Relaxed point defects in YNi4Fe (Cmmm)

Each is one defect in a periodic cell, named by the atoms that it adds and removes. Nearby atoms may have rearranged, and its site needn't be the most stable one. Unless it was free, the lattice is the bulk crystal's, which may come from another functional.

One interstitial H atom (Fe2HNi8Y2, net moment 8.8 μB), relaxed in r2SCAN with the lattice free:
13
Lattice="-5.0553 -0.0457 0 7.5454 -4.0953 -3.9484 7.5454 -4.0953 3.9484" pbc="T T T"
Y 2.566 -4.15 -3.922
Ni 11.327 -6.177 -1.88
Fe 5.034 -4.148 -1.947
Ni 1.253 -2.104 -1.895
Ni 12.676 -6.887 0.027
Ni 9.977 -5.466 0.027
Y 7.486 -4.154 0.026
Ni 4.85 -2.814 0.02
Ni -2.343 -1.394 0.02
H 1.253 -2.104 0.219
Ni 11.327 -6.177 1.934
Ni 1.253 -2.104 1.949
Fe 5.019 -4.155 2.002
